Relaxed surfaces of RhNaZn6F28K10N2H8 (P1)

Miller indices refer to the conventional cell with roughly a = 8.1 Å, b = 8.1 Å, c = 11.0 Å, alpha = 79.2°, beta = 80.4°, gamma = 90.0°. A slab's termination, or an adsorbate's site, needn't be the most stable one. Unless it was free, the lattice is the bulk crystal's, which may come from another functional.

A (001) slab (28 F, 8 H, 10 K, 2 N, 1 Na, 1 Rh and 6 Zn atoms), relaxed in r2SCAN+rVV10 with the first 9 atoms held:
56
Lattice="8.1072 0 0 0.0064 8.1133 0 0 0 25.5498" pbc="T T F"
F 5.852 2.067 12.604
K 3.938 0.027 12.72
K 7.808 0.035 12.701
K 3.948 4.097 12.744
K 7.827 4.1 12.722
F 5.88 6.128 12.683
F 1.849 2.096 12.752
F 1.851 6.109 12.766
F 1.722 0.078 14.664
H 0.33 0.044 7.885
N 7.749 0.034 8.63
H 7.143 0.883 8.605
H 7.14 7.305 8.583
F 1.887 2.14 8.651
F 5.932 2.07 8.68
F 1.899 6.058 8.736
F 5.93 6.124 8.662
K 3.789 0.021 8.881
K 3.834 4.104 8.876
K 7.968 4.112 8.879
H 0.166 0.017 9.511
Zn 1.817 2.071 10.624
F 1.743 0.049 10.734
F 5.854 0.025 10.673
F 3.822 2.031 10.688
Zn 5.884 2.063 10.671
F 7.936 2.123 10.737
F 5.853 4.11 10.655
Zn 1.826 6.115 10.721
Zn 5.892 6.128 10.675
F 3.856 6.151 10.734
F 1.862 4.082 10.793
F 7.918 6.073 10.762
F 7.979 2.14 14.742
F 5.893 4.197 14.725
F 7.955 6.064 14.699
F 3.816 6.188 14.723
F 3.767 1.947 14.752
Rh 1.822 2.051 14.752
Na 5.868 2.066 14.795
F 1.935 4.037 14.818
Zn 1.838 6.114 14.783
Zn 5.877 6.113 14.757
F 5.929 8.039 14.751
H 3.754 3.956 16.009
K 7.809 0.028 16.607
K 7.856 4.12 16.589
K 3.922 8.112 16.612
F 1.77 1.974 16.726
F 1.737 6.244 16.729
F 5.896 6.126 16.826
N 4.208 4 16.921
H 4.858 3.146 17.03
H 4.781 4.872 16.95
F 5.875 2.034 17.063
H 3.475 4.018 17.621
